HfNi6Sn (P4/mmm)

The starting structure is a guess, made by putting other elements into another crystal's structure, and relaxing or resizing it with learned potentials.

We optimised the atoms and lattice with plane-wave r2SCAN in our DFT code, keeping the symmetry. For comparison we relaxed it with the hybrid HSE06 (our DFT code) and PBEsol (our DFT code).

Computing times, on virtual CPUs of a shared AMD EPYC server
Method | k-points | One run
r2SCAN (our DFT code) | 10×10×5 | 63 s on 1 CPU
PBEsol (our DFT code) | 10×10×5 | 37 s on 1 CPU
TM (VASP) | 10×10×5 | not given
r2SCAN+SOC (our DFT code) | 10×10×5 | 1.9 min on 12 CPUs
HSE06 (our DFT code) | 8×8×4 | 57 s on 6 CPUs
One run is the wall time to compute the 8-atom cell from scratch, at fixed geometry with those k-points, plus any analysis of its bands, orbitals and charges, which differs between methods.

The properties listed below are for a state with no moment on Ni. The resistivity is only the part that phonons cause in a perfect, ordered crystal, by the Boltzmann equation with harmonic phonons and no thermal expansion. In tests, half of 74 compounds measured 1.1 to 2 times r2SCAN's value, or 1.2 to 2.1 times PBEsol's, in part from their defects. A quarter measured more, carbides often several times as much, and a few about a third less than was computed. Spin-orbit coupling is left out, and can matter with Hf: in tests with Ta, W, Re, Ir and Pt, leaving it out put the resistivity 4 to 36% low. The mean over directions is the inverse of the mean conductivity, and is near a polycrystal's value. HSE06 tends to make a metal's bands too wide and its moments too large, so a GGA is often nearer to measurement.

{"space_group": "P4/mmm (No. 123)", "abc_angstrom": [3.697, 3.697, 7.353], "angles": [90, 90, 90], "sites": [["Ni", "1c", 0.5, 0.5, 0], ["Ni", "1d", 0.5, 0.5, 0.5], ["Ni", "4i", 0, 0.5, 0.2498], ["Sn", "1b", 0, 0, 0.5], ["Hf", "1a", 0, 0, 0]]}

Method | Formation energy (eV/atom) | Volume per atom (Å³) | Resistivity from phonons at 300 K (mean over directions), in μΩ cm | Bulk modulus (GPa)
r2SCAN | −0.309 | 12.56 | 18.4 | n/a
HSE06 | −0.331 | 12.55 | n/a | n/a
PBEsol | −0.381 | 12.43 | 18.1 | 196

It has no band gap in r2SCAN, and the states at the Fermi level are mainly Ni d. It has none in HSE06 either.

At 0 K, r2SCAN finds no imaginary vibration in a supercell of 256 atoms.